Relaxed structures: Fd-3m LuIr2(110) on Pm-3m Ti3AlC(110)

2 cells of LuIr2(110) on 3 of Ti3AlC(110), with [001] along [1-11]; the film is strained by −3.0% and −3.0% in the plane and +2.9% along its normal. The learned potential PET-MAD placed the film on the substrate, for up to three pairs of terminations. DFT then relaxed up to 6 Å on each side of the interface, with the rest of the substrate held and the rest of the film rigid, and the same atoms of each slab alone.

The interface (12 Al, 12 C, 40 Ir, 20 Lu and 36 Ti atoms), relaxed in r2SCAN+rVV10:
120
Lattice="4.163 5.8873 0 -8.326 5.8873 0 0 0 38.4" pbc="T T F"
Ti -0.001 2.942 7.471
Ti -4.164 8.83 7.471
Ti -0.001 8.83 7.471
C -2.08 2.941 7.634
C -6.243 8.829 7.634
C -2.08 8.829 7.634
Al -0.001 0.002 7.799
Al -4.164 5.889 7.799
Al -0.001 5.889 7.799
Ti -6.243 4.449 8.977
Ti -2.08 4.449 8.977
Ti 2.083 4.449 8.977
Ti -6.244 7.324 8.977
Ti -2.081 7.324 8.977
Ti 2.082 7.324 8.977
Al -0.001 2.943 10.484
C -6.244 5.888 10.511
C -2.081 5.888 10.511
C 2.082 5.888 10.511
Al -4.164 8.831 10.484
Al -0.001 8.831 10.484
Ti -4.163 5.883 10.587
Ti 0 5.883 10.587
Ti -4.163 11.771 10.587
Ti -2.077 1.47 11.979
Ti -2.079 4.412 11.974
Ti 2.084 4.412 11.974
Ti -6.24 7.357 11.979
Ti -2.077 7.357 11.979
Ti -2.079 10.299 11.974
Ti 0.006 2.958 13.386
Al -8.324 5.887 13.432
Al -4.16 5.875 13.448
Al 0.001 5.899 13.448
C -6.243 8.831 13.449
Ti -4.165 8.816 13.386
Ti -4.161 2.943 13.463
C -2.083 2.942 13.454
C -2.076 8.833 13.454
Ti -1.989 1.432 14.892
Ti -2 4.393 14.932
Ti 2.099 4.418 14.916
Ti -6.257 7.359 14.918
Ti -2.16 7.385 14.934
Ti -2.169 10.345 14.89
Al 0.036 2.901 16.312
Ti -4.159 5.725 16.274
Ti 0 6.051 16.273
Al -4.196 8.877 16.312
Al -4.161 2.944 16.406
C 2.129 5.837 16.428
C -6.289 5.938 16.428
C -2.08 5.888 16.395
Ti 0.002 0.001 16.964
Ti -2.14 1.616 17.673
Ti -2.019 10.161 17.672
Ti 1.647 4.426 17.984
Ti -1.676 4.551 17.969
Ti -2.484 7.226 17.969
Ti -5.807 7.351 17.984
Ir -0.051 2.118 18.848
Ir -4.109 9.66 18.847
Ir -4.2 4.952 18.919
Ir 0.04 6.827 18.918
Ir 0.053 4.476 20.046
Ir -4.213 7.302 20.046
Ir 2.083 2.945 20.279
Ir -2.08 5.889 20.325
Lu -6.782 5.864 20.405
Lu 2.622 5.915 20.405
Lu -2.579 2.992 20.501
Lu -1.582 8.787 20.502
Ir 0.031 2.332 21.67
Ir -4.126 5.24 21.726
Ir -0.034 6.54 21.725
Ir -4.191 9.447 21.669
Ir 0.001 0.002 22.889
Ir -2.075 1.478 23.018
Ir -4.162 2.946 22.963
Lu 1.567 4.423 23.025
Lu -5.728 7.357 23.025
Ir -2.086 10.303 23.018
Lu -1.54 4.434 23.082
Lu -2.621 7.346 23.083
Ir 0.013 2.178 24.369
Ir -4.184 5.113 24.407
Ir 0.022 6.667 24.405
Ir -4.175 9.602 24.368
Ir 2.083 2.946 25.72
Lu -2.594 2.957 25.719
Ir 0 4.418 25.72
Lu -6.757 5.901 25.719
Ir -2.08 5.89 25.72
Lu 2.595 5.881 25.719
Ir -4.163 7.361 25.72
Lu -1.568 8.825 25.719
Ir 0 2.205 27.068
Ir -4.163 5.148 27.068
Ir 0.006 6.631 27.065
Ir -4.157 9.574 27.065
Lu -1.558 4.414 28.339
Lu 1.565 4.416 28.337
Lu -5.721 7.358 28.339
Lu -2.598 7.36 28.337
Ir -4.152 2.947 28.408
Ir -8.315 5.891 28.408
Ir 2.086 7.353 28.398
Ir -2.077 10.297 28.398
Ir -0.006 2.199 29.813
Ir -4.169 5.143 29.813
Ir 0.009 6.633 29.81
Ir -4.154 9.577 29.81
Lu -2.52 3.052 30.94
Lu 2.527 5.778 30.933
Lu -6.683 5.996 30.94
Lu -1.636 8.721 30.933
Ir 0.01 4.415 31.018
Ir -2.076 5.879 31.01
Ir -4.153 7.359 31.018
Ir -6.239 8.823 31.01

The strained slab of Fd-3m LuIr2(110) alone (40 Ir and 20 Lu atoms), relaxed in r2SCAN+rVV10:
60
Lattice="4.163 5.8873 0 -8.326 5.8873 0 0 0 25.6" pbc="T T F"
Ir -0.158 2.001 6.875
Ir -4.321 4.944 6.875
Ir 0.148 6.849 6.874
Ir -4.015 9.793 6.874
Lu -2.559 3.022 7.941
Ir 2.076 2.953 7.907
Ir -0.005 4.425 7.902
Lu 2.547 5.828 7.942
Ir -2.087 5.897 7.907
Lu -6.722 5.966 7.941
Ir -4.168 7.369 7.902
Lu -1.616 8.771 7.942
Ir 0.042 2.288 9.447
Ir -4.121 5.232 9.447
Ir -0.054 6.563 9.447
Ir -4.217 9.506 9.447
Ir -0.007 0.01 10.661
Ir -2.088 1.483 10.665
Ir -4.17 2.954 10.661
Ir -6.251 4.427 10.665
Lu -1.572 4.421 10.685
Lu 1.558 4.43 10.686
Lu -5.735 7.365 10.685
Lu -2.605 7.374 10.686
Ir -0.025 2.192 12.114
Ir -4.188 5.136 12.114
Ir 0.01 6.66 12.113
Ir -4.153 9.604 12.113
Lu -2.602 2.966 13.426
Ir 2.075 2.955 13.427
Ir -0.008 4.426 13.427
Lu -6.765 5.909 13.426
Ir -2.089 5.898 13.427
Lu 2.586 5.889 13.426
Ir -4.171 7.37 13.427
Lu -1.577 8.833 13.426
Ir -0.008 2.213 14.775
Ir -4.172 5.157 14.775
Ir -0.003 6.639 14.772
Ir -4.165 9.583 14.772
Lu -1.566 4.423 16.046
Lu 1.556 4.425 16.044
Lu -5.729 7.366 16.046
Lu -2.607 7.368 16.044
Ir 0.002 0.012 16.115
Ir -2.085 1.474 16.105
Ir -4.16 2.955 16.115
Ir -6.248 4.418 16.105
Ir -0.014 2.207 17.52
Ir -4.177 5.151 17.52
Ir 0 6.641 17.517
Ir -4.163 9.585 17.517
Lu -2.528 3.061 18.647
Lu 2.519 5.786 18.64
Lu -6.691 6.004 18.647
Lu -1.644 8.73 18.64
Ir 2.079 2.944 18.718
Ir 0.002 4.423 18.725
Ir -2.085 5.888 18.718
Ir -4.161 7.367 18.725

The interface (12 Al, 12 C, 40 Ir, 20 Lu and 36 Ti atoms), relaxed in r2SCAN+rVV10:
120
Lattice="4.163 5.8873 0 -8.326 5.8873 0 0 0 38.4" pbc="T T F"
Ti -6.249 4.454 7.511
Ti -2.087 4.454 7.511
Ti 2.076 4.454 7.511
Ti -6.251 7.316 7.502
Ti -2.088 7.316 7.502
Ti 2.075 7.316 7.502
Al -0.005 2.942 8.814
Al -4.168 8.829 8.814
Al -0.005 8.829 8.814
C -6.251 5.889 8.926
Ti -4.169 5.885 8.927
C -2.088 5.889 8.926
Ti -0.006 5.885 8.927
C 2.075 5.889 8.926
Ti 4.157 5.885 8.927
Ti -2.081 1.483 10.375
Ti -2.084 4.405 10.374
Ti 2.079 4.405 10.374
Ti -6.244 7.37 10.375
Ti -2.081 7.37 10.375
Ti -2.084 10.292 10.374
C -2.086 2.943 11.84
Ti -0.004 2.943 11.839
C 2.077 2.943 11.84
Al -4.167 5.889 11.83
Al -0.004 5.889 11.83
Al 4.159 5.889 11.83
Ti -4.167 8.83 11.839
C -2.086 8.831 11.84
Ti -0.004 8.83 11.839
Ti -6.276 4.445 13.27
Ti -2.052 4.419 13.296
Ti 2.081 4.408 13.345
Ti -6.22 7.329 13.27
Ti -2.087 7.366 13.345
Ti 2.046 7.354 13.296
Ti 0.01 0.08 14.72
Al 0.01 2.977 14.747
Ti -4.18 5.806 14.72
Al -4.167 8.831 14.744
Al -0.016 8.797 14.747
C -6.248 5.887 14.784
C -2.095 5.855 14.792
C 2.088 5.919 14.793
Ti -0.003 5.887 14.901
Ti -6.193 7.474 16.123
Ti -2.139 10.187 16.122
Ti -2.045 1.57 16.231
Ti -2.124 4.316 16.231
Ti 2.18 4.598 16.365
Ti -2.187 7.176 16.364
Ti 0 2.96 17.573
Al -4.365 5.822 17.589
Al -8.129 5.952 17.588
Ti -0.006 8.813 17.573
C 2.091 3.085 17.696
Al -0.004 5.888 17.729
C -2.097 8.69 17.695
Ti -4.166 8.831 17.898
C -2.084 2.942 18.1
Ir -2.22 4.968 18.726
Ir 2.214 6.803 18.726
Ir -6.165 4.465 18.826
Ir -6.33 7.309 18.828
Ir 1.943 4.167 19.411
Ir -1.946 7.603 19.405
Ir -0.003 5.884 20.218
Ir -4.165 8.827 20.332
Lu -3.652 2.884 20.396
Lu -0.514 2.996 20.397
Lu -8.001 5.763 20.506
Lu -4.493 6.004 20.507
Ir -2.022 5.306 21.623
Ir 2.018 6.46 21.622
Ir -6.229 8.231 21.65
Ir -2.101 9.423 21.649
Ir -2.083 2.94 22.773
Ir -6.247 5.883 22.833
Ir -0.009 1.468 22.996
Ir -4.158 4.412 22.997
Lu 0.511 4.413 23.002
Lu -0.515 7.354 23.002
Lu -3.617 7.378 23.103
Lu -4.713 10.276 23.102
Ir -2.074 5.09 24.331
Ir 2.069 6.677 24.33
Ir -6.268 8.031 24.357
Ir -2.063 9.623 24.355
Lu -3.653 2.931 25.675
Lu -0.516 2.951 25.675
Ir 2.079 4.411 25.675
Lu -7.816 5.874 25.675
Lu -4.679 5.894 25.675
Ir -0.002 5.883 25.676
Ir -2.084 7.355 25.675
Ir -4.165 8.827 25.676
Ir -2.085 5.142 27.024
Ir 2.084 6.624 27.021
Ir -6.248 8.085 27.024
Ir -2.079 9.568 27.021
Lu 0.521 4.407 28.294
Lu -3.642 7.351 28.294
Lu -0.52 7.353 28.292
Lu -4.683 10.297 28.292
Ir 0.002 1.459 28.354
Ir -2.074 2.941 28.363
Ir -4.162 4.403 28.354
Ir -6.237 5.884 28.363
Ir -2.09 5.136 29.769
Ir 2.087 6.626 29.766
Ir -6.253 8.08 29.769
Ir -2.076 9.57 29.766
Lu -3.72 2.827 30.889
Lu -0.441 3.046 30.896
Lu -7.883 5.771 30.889
Lu -4.604 5.989 30.896
Ir 2.089 4.408 30.974
Ir 0.002 5.873 30.966
Ir -2.074 7.352 30.974
Ir -4.161 8.816 30.966

The interface (12 Al, 12 C, 40 Ir, 20 Lu and 36 Ti atoms), relaxed in r2SCAN+rVV10:
120
Lattice="4.163 5.8873 0 -8.326 5.8873 0 0 0 38.4" pbc="T T F"
Ti -0.001 2.942 6.934
Ti -4.164 8.83 6.934
Ti -0.001 8.83 6.934
C -2.08 2.941 7.096
C -6.243 8.829 7.096
C -2.08 8.829 7.096
Al -0.001 0.002 7.261
Al -4.164 5.889 7.261
Al -0.001 5.889 7.261
Ti -6.243 4.449 8.439
Ti -2.08 4.449 8.439
Ti 2.083 4.449 8.439
Ti -6.244 7.324 8.439
Ti -2.081 7.324 8.439
Ti 2.082 7.324 8.439
Al -0.001 2.943 9.946
Al -4.164 8.831 9.946
Al -0.001 8.831 9.946
C -6.244 5.888 9.973
Ti -4.163 5.883 10.049
C -2.081 5.888 9.973
Ti 0 5.883 10.049
C 2.082 5.888 9.973
Ti -4.163 11.771 10.049
Ti -2.077 1.47 11.441
Ti -2.079 4.412 11.436
Ti 2.084 4.412 11.436
Ti -6.24 7.357 11.441
Ti -2.077 7.357 11.441
Ti -2.079 10.299 11.436
Ti -4.161 8.82 12.817
Ti 0.007 2.888 12.944
C 2.079 2.939 12.919
C -2.073 2.958 12.903
Al -4.157 5.847 12.914
Al -0.019 5.849 12.916
C -2.08 8.815 12.91
Ti 0 8.796 12.857
Al -4.155 11.764 12.899
Ti -2.172 7.272 14.323
Ti 2.025 7.323 14.312
Ti 2.107 4.388 14.41
Ti -6.111 7.312 14.353
Ti -2.11 10.255 14.407
Ti -2.029 4.314 14.49
Ti 0.005 0.205 15.682
Al -4.16 8.83 15.692
Al -0.036 8.78 15.689
Ti -0.019 5.919 15.798
C 2.071 5.929 15.849
C -6.214 5.859 15.888
C -2.138 5.881 15.913
Al 0.06 2.973 16.011
Ti -4.171 5.608 16.241
Ti -6.13 7.462 17.207
Ti 1.824 7.471 17.237
Ti -2.083 7.599 17.159
Ti 2.449 4.638 17.412
Ti -2.638 10.405 17.436
Ti -1.673 4.674 17.495
Ir -4.122 3.67 18.152
Ir -0.029 0.979 18.276
Ir -0.425 6.824 18.761
Ir -2.368 8.676 19.472
Ir -4.392 10.22 19.47
Ir 1.75 5.823 19.561
Lu 1.183 3.014 19.84
Lu -3.047 5.887 19.77
Lu -6.131 5.81 19.932
Lu -2.026 2.782 19.97
Ir -0.359 5.223 20.922
Ir -0.407 0.547 21.048
Ir -4.582 3.423 20.956
Ir -4.445 8.148 21.003
Ir -4.577 5.75 22.243
Ir -0.372 2.882 22.266
Ir -2.464 4.332 22.35
Ir -6.597 7.325 22.317
Lu 2.24 4.343 22.444
Lu -1.951 7.247 22.394
Lu 1.17 7.244 22.491
Lu -2.99 10.196 22.456
Ir -0.366 0.684 23.689
Ir -4.546 3.572 23.654
Ir -0.383 5.043 23.706
Ir -4.52 7.926 23.73
Lu -1.927 2.837 25.061
Lu 1.21 2.857 25.061
Lu -6.09 5.781 25.061
Lu -2.953 5.801 25.061
Ir 1.724 5.79 25.062
Ir -0.358 7.261 25.061
Ir -2.439 8.734 25.062
Ir -4.521 10.205 25.061
Ir -0.343 0.654 26.365
Ir -4.506 3.598 26.365
Ir -0.359 5.052 26.417
Ir -4.522 7.996 26.417
Lu 2.219 4.281 27.743
Lu -1.944 7.225 27.743
Lu 1.209 7.268 27.74
Lu -2.954 10.211 27.74
Ir -0.352 2.855 27.756
Ir -2.428 4.322 27.758
Ir -4.515 5.799 27.756
Ir -6.591 7.266 27.758
Ir -0.387 0.592 28.973
Ir -4.55 3.535 28.973
Ir -0.385 5.008 29.221
Ir -4.548 7.952 29.221
Ir 1.742 5.808 30.329
Ir -0.327 7.276 30.33
Ir -2.421 8.752 30.329
Ir -4.49 10.22 30.33
Lu -1.97 2.767 30.523
Lu 1.282 2.948 30.497
Lu -6.133 5.71 30.523
Lu -2.881 5.892 30.497
Ir -0.19 0.856 31.554
Ir -4.353 3.8 31.554

The strained slab of Fd-3m LuIr2(110) alone (40 Ir and 20 Lu atoms), relaxed in r2SCAN+rVV10:
60
Lattice="4.163 5.8873 0 -8.326 5.8873 0 0 0 26.88" pbc="T T F"
Ir -0.179 0.856 6.909
Ir -4.341 3.8 6.909
Lu -1.991 2.709 7.988
Lu -6.154 5.652 7.988
Lu 1.248 2.876 8.105
Lu -2.914 5.819 8.105
Ir 1.729 5.762 8.112
Ir -0.352 7.235 8.113
Ir -2.433 8.706 8.112
Ir -4.515 10.178 8.113
Ir -0.364 5.01 9.336
Ir -4.527 7.954 9.336
Ir -0.386 0.568 9.48
Ir -4.549 3.512 9.48
Ir -0.372 2.803 10.748
Ir -2.444 4.269 10.742
Lu 2.233 4.271 10.747
Ir -4.535 5.746 10.748
Ir -6.607 7.213 10.742
Lu -1.93 7.214 10.747
Lu 1.21 7.24 10.751
Lu -2.953 10.183 10.751
Ir -0.339 5.048 12.047
Ir -4.502 7.992 12.047
Ir -0.383 0.569 12.082
Ir -4.546 3.513 12.081
Lu -1.932 2.797 13.452
Lu 1.205 2.817 13.451
Lu -6.095 5.74 13.452
Ir 1.719 5.749 13.452
Lu -2.958 5.76 13.451
Ir -0.364 7.221 13.452
Ir -2.444 8.693 13.452
Ir -4.527 10.165 13.452
Ir -0.349 0.614 14.756
Ir -4.512 3.557 14.756
Ir -0.364 5.011 14.807
Ir -4.527 7.955 14.807
Ir -0.358 2.814 16.146
Lu 2.213 4.24 16.134
Ir -2.434 4.282 16.149
Ir -4.521 5.758 16.146
Ir -6.597 7.225 16.149
Lu -1.95 7.184 16.134
Lu 1.203 7.227 16.13
Lu -2.96 10.171 16.13
Ir -0.393 0.551 17.364
Ir -4.556 3.495 17.364
Ir -0.39 4.967 17.612
Ir -4.553 7.911 17.612
Ir 1.736 5.767 18.72
Ir -0.333 7.236 18.721
Ir -2.427 8.711 18.72
Ir -4.496 10.179 18.721
Lu -1.975 2.726 18.914
Lu 1.277 2.908 18.887
Lu -6.138 5.67 18.914
Lu -2.886 5.851 18.887
Ir -0.195 0.816 19.945
Ir -4.358 3.759 19.945
